Relaxed crystal structures

Li3Zn2F7 (Cmc21), relaxed in r2SCAN:
{"group": "Cmc2_1", "cell": {"a": 18.051, "b": 5.147, "c": 5.216}, "sites": [["Li", "4a", 0, 0.2413, 0], ["Li", "8b", 0.2045, 0.2795, 0.0766], ["Zn", "8b", 0.1051, 0.2478, 0.5303], ["F", "4a", 0, 0.1131, 0.6239], ["F", "8b", 0.0746, 0.4125, 0.1984], ["F", "8b", 0.1377, 0.0862, 0.8582], ["F", "8b", 0.2085, 0.3774, 0.4444]]}

Sr3Sn2O7 (Cmc21), relaxed in r2SCAN:
{"group": "Cmc2_1", "cell": {"a": 20.695, "b": 5.754, "c": 5.727}, "sites": [["Sr", "4a", 0, 0.2476, 0], ["Sr", "8b", 0.1874, 0.2406, 0.0425], ["Sn", "8b", 0.0982, 0.2508, 0.5229], ["O", "4a", 0, 0.3113, 0.5341], ["O", "8b", 0.0852, 0.029, 0.2438], ["O", "8b", 0.1086, 0.4702, 0.8025], ["O", "8b", 0.1964, 0.2012, 0.5134]]}

Na3Cd2Cl7 (Cmc21), relaxed in r2SCAN:
{"group": "Cmc2_1", "cell": {"a": 23.464, "b": 6.773, "c": 7.24}, "sites": [["Na", "4a", 0, 0.2245, 0], ["Na", "8b", 0.1918, 0.2501, 0.1828], ["Cd", "8b", 0.1049, 0.2477, 0.5897], ["Cl", "4a", 0, 0.385, 0.6381], ["Cl", "8b", 0.0752, 0.0728, 0.2715], ["Cl", "8b", 0.1337, 0.4353, 0.8953], ["Cl", "8b", 0.2068, 0.1196, 0.54]]}

Ca3Ge2O7 (Cmc21), relaxed in r2SCAN:
{"group": "Cmc2_1", "cell": {"a": 19.179, "b": 5.285, "c": 5.28}, "sites": [["Ca", "4a", 0, 0.2466, 0], ["Ca", "8b", 0.187, 0.2429, 0.0544], ["Ge", "8b", 0.0979, 0.2509, 0.5304], ["O", "4a", 0, 0.3101, 0.5403], ["O", "8b", 0.0852, 0.0337, 0.2469], ["O", "8b", 0.1077, 0.4663, 0.8137], ["O", "8b", 0.1951, 0.2062, 0.524]]}
